Relaxed crystal structures

Cr4Ga2CN (P-3m1), relaxed in r2SCAN:
{"group": "P-3m1", "cell": {"a": 2.888, "c": 12.897}, "sites": [["Cr", "2d", "1/3", "2/3", 0.0879], ["Cr", "2d", "1/3", "2/3", 0.4101], ["Ga", "2d", "1/3", "2/3", 0.7523], ["C", "1a", 0, 0, 0], ["N", "1b", 0, 0, 0.5]]}

MnCo5Ga6 (P4/mmm), relaxed in r2SCAN:
{"group": "P4/mmm", "cell": {"a": 2.887, "c": 17.282}, "sites": [["Mn", "1a", 0, 0, 0], ["Co", "2g", 0, 0, 0.1753], ["Co", "2g", 0, 0, 0.3382], ["Co", "1b", 0, 0, 0.5], ["Ga", "2h", 0.5, 0.5, 0.0957], ["Ga", "2h", 0.5, 0.5, 0.2571], ["Ga", "2h", 0.5, 0.5, 0.4191]]}

U2RuGa8 (P4/mmm), relaxed in r2SCAN:
{"group": "P4/mmm", "cell": {"a": 4.277, "c": 11.159}, "sites": [["U", "2g", 0, 0, 0.3082], ["Ru", "1a", 0, 0, 0], ["Ga", "2e", 0, 0.5, 0.5], ["Ga", "2h", 0.5, 0.5, 0.3065], ["Ga", "4i", 0, 0.5, 0.1204]]}
